Relaxed structures from a DFT study of these cases:
- an inhibitor layer of (dimethylamino)trimethylsilane (bound by SiMe3(NMe2) + H* → SiC3H9* + C2H7N) on amorphous InGaZnO4 with 6.9 OH per nm²
- a full inhibitor layer of (dimethylamino)trimethylsilane (bound by SiMe3(NMe2) + H* → SiC3H9* + C2H7N) on amorphous InGaZnO4 with 6.9 OH per nm²

They can include metastable forms and reference structures, such as a clean host or a free molecule. Learned potentials proposed many of the starting structures, and made any amorphous part.

A slab (Ga12H14In12O55Zn12), relaxed in r2SCAN+rVV10 with the first 49 atoms held:
105
Lattice="10.829 0 0 0.3179 10.7511 0 0 0 30" pbc="T T F"
H 6.159 1.301 6.038
H 9.985 6.903 6
O 6.706 1.677 6.732
H 1.831 8.44 6.737
O 10.09 6.826 6.95
O 8.868 9.608 7.05
H 6.772 5.285 7.134
O 2.513 8.651 7.381
H 3.297 10.146 7.561
Zn 3.717 7.121 7.902
Zn 6.086 3.032 8.03
O 6.423 4.947 7.963
O 2.601 5.678 8.016
In 7.698 0.346 8.124
Zn 0.766 6.134 8.088
Ga 9.493 8.29 8.071
O 3.888 10.652 8.162
O 5.386 7.717 8.442
O 4.489 2.702 9.114
O 0.259 7.92 9.051
O 1.716 3.176 9.243
Zn 1.709 9.127 9.236
Ga 4.83 9.322 9.173
O 7.258 2.042 9.269
In 2.622 1.39 9.402
H 9.552 5.044 9.396
O 10.501 5.272 9.447
O 6.345 10.305 9.376
O 8.415 7.617 9.45
In 3.377 4.463 9.578
In 6.727 6.307 9.645
O 9.246 10.389 9.787
O 0.994 0.127 9.881
O 3.435 8.629 10.243
In 5.629 1.426 10.6
O 8.09 4.944 10.619
O 4.987 5.459 10.582
Ga 10.218 0.599 10.681
O 9.913 2.411 10.734
Zn 8.079 2.971 10.749
In 10.23 7.105 10.838
In 7.68 9.351 10.783
In 0.573 3.853 10.89
O 3.678 0.929 11.12
O 2.184 5.177 11.183
Zn 4.381 7.154 11.381
O 6.287 7.765 11.385
O 6.467 2.804 11.964
Zn 2.419 8.977 11.968
O 0.565 8.506 11.881
O 6.586 0.077 11.971
O 1.539 2.359 12.115
O 10.4 5.538 12.212
Zn 5.675 4.577 12.293
Ga 8.679 4.977 12.435
O 8.768 8.32 12.444
O 9.961 0.343 12.522
Ga 2.894 1.192 12.863
O 3.297 7.318 12.902
Ga 7.117 7.543 13.08
Ga 10.279 9.337 13.083
O 8.909 3.297 13.194
O 7.184 5.716 13.213
In 2.302 5.431 13.278
O 3.047 10.108 13.324
In 10.754 2.177 13.442
In 6.535 1.259 13.598
O 4.259 4.609 13.658
O 4.446 1.653 13.881
Zn 4.098 8.613 14.149
O 6.001 8.481 14.182
O 1.633 1.338 14.451
O 0.961 4.067 14.525
Ga 4.732 3.244 14.763
O 1.325 6.593 14.832
O 10.81 9.621 14.827
O 6.599 2.94 15.01
Ga 8.4 3.354 14.999
O 7.422 0.036 15.064
Zn 1.895 10.295 15.186
H 1.862 7.277 15.287
O 9.738 2.108 15.438
O 9.115 4.931 15.546
O 8.366 7.93 15.479
Ga 7.01 9.18 15.567
Zn 9.224 0.305 15.729
Ga 0.202 5.357 15.747
O 2.919 8.692 15.735
In 1.498 2.566 16.088
Zn 10.272 8.418 16.237
O 3.618 3.182 16.272
Ga 8.468 6.383 16.504
H 3.411 8.778 16.56
H 3.696 3.944 16.857
O 10.292 6.675 16.948
O 1.416 0.681 17.009
O 5.986 9.093 17.067
O 0.967 4.287 17.183
O 9.969 10.045 17.352
H 0.641 0.432 17.533
H 5.938 9.925 17.545
O 7.073 6.058 17.567
H 6.575 6.876 17.698
H 0.493 4.339 18.018
H 9.326 9.973 18.061
